Relaxed structures from a DFT study of rutile TiO2 with 2 Al for Ti and 1 O vacancy in 16 formula units; lowest arrangement found, (110) film at -1% biaxial strain

They can include metastable forms, forms that only their symmetry keeps from distorting, and reference structures, such as a clean host or a free molecule. Many lattices were held, and may come from another functional. Learned potentials proposed many of the starting structures, and made any amorphous part.

A crystal, started in the rutile structure (Al2Ti14O31), relaxed in PBEsol while clamped as a (110) film:
{"group": "Fmm2", "cell": {"a": 11.614, "b": 12.699, "c": 13.174}, "sites": [["Al", "8d", 0.1217, 0, 0.7501], ["O", "4a", 0, 0, 0.1516], ["O", "4a", 0, 0, 0.6585], ["O", "4a", 0, 0, 0.8451], ["O", "8b", 0.25, 0.25, 0.0954], ["O", "8b", 0.25, 0.25, 0.3997], ["O", "8c", 0, 0.2463, 0.9001], ["O", "8c", 0, 0.2494, 0.5954], ["O", "8d", 0.2365, 0, 0.6417], ["O", "8d", 0.2492, 0, 0.8372], ["O", "16e", 0.1193, 0.0969, 0.4892], ["O", "16e", 0.1238, 0.1487, 0.2494], ["O", "16e", 0.1253, 0.1503, 0.748], ["O", "16e", 0.1275, 0.0968, 0.9967], ["Ti", "4a", 0, 0, 0.5247], ["Ti", "4a", 0, 0, 0.9837], ["Ti", "8b", 0.25, 0.25, 0.2537], ["Ti", "8c", 0, 0.2454, 0.7541], ["Ti", "8d", 0.1422, 0, 0.2194], ["Ti", "8d", 0.2452, 0, 0.4763], ["Ti", "16e", 0.1248, 0.2485, 0.0011]]}

A crystal, started in the rutile structure (Al2Ti14O31), relaxed in r2SCAN+rVV10 while clamped as a (110) film:
{"group": "Fmm2", "cell": {"a": 11.645, "b": 12.67, "c": 13.126}, "sites": [["Al", "8d", 0.1214, 0, 0.7502], ["O", "4a", 0, 0, 0.1515], ["O", "4a", 0, 0, 0.6587], ["O", "4a", 0, 0, 0.8451], ["O", "8b", 0.25, 0.25, 0.0959], ["O", "8b", 0.25, 0.25, 0.4], ["O", "8c", 0, 0.2455, 0.9002], ["O", "8c", 0, 0.2489, 0.5958], ["O", "8d", 0.2361, 0, 0.6421], ["O", "8d", 0.248, 0, 0.8373], ["O", "16e", 0.1192, 0.0969, 0.4887], ["O", "16e", 0.1237, 0.1487, 0.25], ["O", "16e", 0.1253, 0.1499, 0.748], ["O", "16e", 0.1275, 0.0969, 0.9974], ["Ti", "4a", 0, 0, 0.5246], ["Ti", "4a", 0, 0, 0.9842], ["Ti", "8b", 0.25, 0.25, 0.2522], ["Ti", "8c", 0, 0.2448, 0.7526], ["Ti", "8d", 0.1422, 0, 0.2197], ["Ti", "8d", 0.2454, 0, 0.4767], ["Ti", "16e", 0.1248, 0.2486, 0.0003]]}

A crystal, started in the rutile structure (Al2Ti14O31), relaxed in LDA while clamped as a (110) film:
{"group": "Fmm2", "cell": {"a": 11.533, "b": 12.585, "c": 13.024}, "sites": [["Al", "8d", 0.1215, 0, 0.7507], ["O", "4a", 0, 0, 0.1515], ["O", "4a", 0, 0, 0.6586], ["O", "4a", 0, 0, 0.846], ["O", "8b", 0.25, 0.25, 0.0964], ["O", "8b", 0.25, 0.25, 0.4], ["O", "8c", 0, 0.2459, 0.9003], ["O", "8c", 0, 0.2492, 0.5964], ["O", "8d", 0.2357, 0, 0.6412], ["O", "8d", 0.2494, 0, 0.8375], ["O", "16e", 0.1191, 0.0971, 0.489], ["O", "16e", 0.1237, 0.1485, 0.2498], ["O", "16e", 0.1253, 0.1499, 0.7483], ["O", "16e", 0.1277, 0.097, 0.9977], ["Ti", "4a", 0, 0, 0.5242], ["Ti", "4a", 0, 0, 0.9856], ["Ti", "8b", 0.25, 0.25, 0.2508], ["Ti", "8c", 0, 0.2454, 0.7512], ["Ti", "8d", 0.1425, 0, 0.2198], ["Ti", "8d", 0.2455, 0, 0.4776], ["Ti", "16e", 0.1248, 0.2488, 0.9995]]}
